Relaxed structures: Fm-3m CsF(100) on P-421m BaSe3(100)

5 cells of CsF(100) on 3 of BaSe3(100), with [011] along [001]; the film is strained by +4.2% and +0.5% in the plane and −0.8% along its normal. The learned potential PET-MAD placed the film on the substrate, for up to three pairs of terminations. DFT then relaxed up to 6 Å on each side of the interface, with the rest of the substrate held and the rest of the film rigid, and the same atoms of each slab alone.

The interface (21 Ba, 35 Cs, 35 F and 63 Se atoms), relaxed in r2SCAN+rVV10:
154
Lattice="4.2286 0 0 0 21.9226 0 0 0 60.48" pbc="T T F"
Se 2.107 2.006 7.365
Se 2.107 9.313 7.365
Se 2.107 16.621 7.365
Se 0.778 3.45 8.664
Se 0.778 10.758 8.664
Se 0.778 18.066 8.664
Ba 0.023 0.088 9.067
Ba 0.023 7.395 9.067
Ba 0.023 14.703 9.067
Se 2.08 4.957 10.06
Se 2.08 12.264 10.06
Se 2.08 19.572 10.06
Se 2.173 1.46 11.146
Se 2.173 8.767 11.146
Se 2.173 16.075 11.146
Se 3.495 0.042 12.543
Ba 0.017 3.712 12.461
Se 3.495 7.349 12.543
Ba 0.017 11.02 12.461
Se 3.495 14.657 12.543
Ba 0.017 18.327 12.461
Se 2.172 5.91 13.887
Se 2.172 13.218 13.887
Se 2.172 20.525 13.887
Se 2.056 2.256 14.746
Se 2.056 9.564 14.746
Se 2.056 16.871 14.746
Ba 0 0 16.143
Se 0.724 3.654 16.143
Ba 0 7.308 16.143
Se 0.724 10.961 16.143
Ba 0 14.615 16.143
Se 0.724 18.269 16.143
Se 2.056 5.051 17.541
Se 2.056 12.359 17.541
Se 2.056 19.666 17.541
Se 2.172 1.397 18.399
Se 2.172 8.705 18.399
Se 2.172 16.012 18.399
Se 3.504 0 19.797
Ba 0 3.654 19.797
Se 3.504 7.308 19.797
Ba 0 10.961 19.797
Se 3.504 14.615 19.797
Ba 0 18.269 19.797
Se 2.172 5.91 21.194
Se 2.172 13.218 21.194
Se 2.172 20.525 21.194
Se 2.056 2.256 22.053
Se 2.056 9.564 22.053
Se 2.056 16.871 22.053
Ba 0 0 23.451
Se 0.724 3.654 23.451
Ba 0 7.308 23.451
Se 0.724 10.961 23.451
Ba 0 14.615 23.451
Se 0.724 18.269 23.451
Se 2.056 5.051 24.848
Se 2.056 12.359 24.848
Se 2.056 19.666 24.848
Se 2.172 1.397 25.707
Se 2.172 8.705 25.707
Se 2.172 16.012 25.707
Se 3.527 7.304 27.059
Ba 0.011 10.93 27.127
Se 3.52 14.612 27.065
Ba 0.016 18.225 27.146
Se 3.52 21.918 27.066
Ba 0.026 3.609 27.159
Se 2.198 5.897 28.455
Se 2.184 13.207 28.455
Se 2.191 20.503 28.461
Se 2.098 2.365 29.549
Se 2.07 9.694 29.495
Se 2.078 16.997 29.532
Ba 0.042 7.277 30.538
Ba 0.025 14.559 30.549
Ba 0.045 21.837 30.557
Se 0.797 3.864 30.939
Se 0.729 11.157 30.887
Se 0.787 18.493 30.942
Se 2.158 5.346 32.175
Se 2.098 12.544 32.221
Se 2.122 19.907 32.296
F 2.702 7.663 35.154
Cs 0.624 9.893 35.176
Cs 0.42 18.519 35.213
Cs 0.594 1.058 35.304
Cs 0.399 5.356 35.327
F 2.65 16.302 35.283
F 2.729 20.857 35.273
F 2.654 3.155 35.446
Cs 0.567 14.144 35.367
F 2.746 12.021 35.494
Cs 2.671 7.635 38.148
F 0.555 1.015 38.214
F 0.559 5.442 38.237
F 0.566 9.781 38.168
F 0.563 14.204 38.247
Cs 2.666 16.386 38.211
F 0.553 18.568 38.181
Cs 2.664 20.753 38.188
Cs 2.661 3.225 38.272
Cs 2.68 11.968 38.283
Cs 0.567 1.033 41.168
F 2.681 3.226 41.168
Cs 0.567 5.418 41.168
F 2.681 7.61 41.168
Cs 0.567 9.802 41.168
F 2.681 11.995 41.168
Cs 0.567 14.187 41.168
F 2.681 16.379 41.168
Cs 0.567 18.571 41.168
F 2.681 20.764 41.168
F 0.567 1.033 44.12
Cs 2.681 3.226 44.12
F 0.567 5.418 44.12
Cs 2.681 7.61 44.12
F 0.567 9.802 44.12
Cs 2.681 11.995 44.12
F 0.567 14.187 44.12
Cs 2.681 16.379 44.12
F 0.567 18.571 44.12
Cs 2.681 20.764 44.12
Cs 0.567 1.033 47.072
F 2.681 3.226 47.072
Cs 0.567 5.418 47.072
F 2.681 7.61 47.072
Cs 0.567 9.802 47.072
F 2.681 11.995 47.072
Cs 0.567 14.187 47.072
F 2.681 16.379 47.072
Cs 0.567 18.571 47.072
F 2.681 20.764 47.072
Cs 2.691 3.235 50.031
Cs 2.691 7.619 50.031
Cs 2.691 12.004 50.031
Cs 2.691 16.388 50.031
Cs 2.691 20.773 50.031
F 0.56 1.036 50.085
F 0.56 5.421 50.085
F 0.56 9.805 50.085
F 0.56 14.19 50.085
F 0.56 18.575 50.085
F 2.677 3.224 52.911
F 2.677 7.608 52.911
F 2.677 11.993 52.911
F 2.677 16.377 52.911
F 2.677 20.762 52.911
Cs 0.565 1.034 53.005
Cs 0.565 5.418 53.005
Cs 0.565 9.803 53.005
Cs 0.565 14.187 53.005
Cs 0.565 18.572 53.005

The strained slab of Fm-3m CsF(100) alone (35 Cs and 35 F atoms), relaxed in r2SCAN+rVV10:
70
Lattice="4.2286 0 0 0 21.9226 0 0 0 32" pbc="T T F"
Cs 0.581 1.035 7.103
Cs 0.569 5.419 7.106
Cs 0.586 9.801 7.104
Cs 0.591 14.191 7.104
Cs 0.581 18.57 7.103
F 2.689 3.228 7.201
F 2.692 7.61 7.2
F 2.7 11.993 7.198
F 2.7 16.377 7.203
F 2.693 20.761 7.199
F 0.593 1.047 10.019
F 0.596 5.433 10.028
F 0.581 9.822 10.024
F 0.583 14.206 10.025
F 0.586 18.588 10.022
Cs 2.721 3.238 10.09
Cs 2.704 7.625 10.094
Cs 2.7 12.007 10.087
Cs 2.699 16.389 10.094
Cs 2.714 20.772 10.088
Cs 0.595 1.03 13.06
F 2.709 3.222 13.06
Cs 0.595 5.415 13.06
F 2.709 7.607 13.06
Cs 0.595 9.799 13.06
F 2.709 11.991 13.06
Cs 0.595 14.184 13.06
F 2.709 16.376 13.06
Cs 0.595 18.568 13.06
F 2.709 20.761 13.06
F 0.595 1.03 16.012
Cs 2.709 3.222 16.012
F 0.595 5.415 16.012
Cs 2.709 7.607 16.012
F 0.595 9.799 16.012
Cs 2.709 11.991 16.012
F 0.595 14.184 16.012
Cs 2.709 16.376 16.012
F 0.595 18.568 16.012
Cs 2.709 20.761 16.012
Cs 0.595 1.03 18.964
F 2.709 3.222 18.964
Cs 0.595 5.415 18.964
F 2.709 7.607 18.964
Cs 0.595 9.799 18.964
F 2.709 11.991 18.964
Cs 0.595 14.184 18.964
F 2.709 16.376 18.964
Cs 0.595 18.568 18.964
F 2.709 20.761 18.964
Cs 2.718 3.231 21.923
Cs 2.718 7.616 21.923
Cs 2.718 12 21.923
Cs 2.718 16.385 21.923
Cs 2.718 20.769 21.923
F 0.588 1.033 21.977
F 0.588 5.418 21.977
F 0.588 9.802 21.977
F 0.588 14.187 21.977
F 0.588 18.571 21.977
F 2.705 3.22 24.803
F 2.705 7.605 24.803
F 2.705 11.989 24.803
F 2.705 16.374 24.803
F 2.705 20.758 24.803
Cs 0.593 1.031 24.897
Cs 0.593 5.415 24.897
Cs 0.593 9.8 24.897
Cs 0.593 14.184 24.897
Cs 0.593 18.569 24.897
